Relaxed crystal structures

Na4LiFeF8 (Cmmm), relaxed in r2SCAN+U:
{"group": "Cmmm", "cell": {"a": 6.536, "b": 9.035, "c": 6.343}, "sites": [["Na", "8m", 0.25, 0.25, 0.2374], ["Li", "2a", 0, 0, 0], ["Fe", "2d", 0, 0, 0.5], ["F", "4i", 0, 0.2116, 0], ["F", "4j", 0, 0.2171, 0.5], ["F", "8o", 0.2014, 0, 0.2762]]}

ArFeF4 (P21/c), relaxed in r2SCAN+U:
{"group": "P2_1/c", "cell": {"a": 8.102, "b": 4.938, "c": 5.321, "beta": 92.21}, "sites": [["Fe", "2a", 0, 0, 0], ["Ar", "2d", 0.5, 0, 0.5], ["F", "4e", 0.0683, 0.3019, 0.2173], ["F", "4e", 0.1945, 0.8673, 0.0355]]}
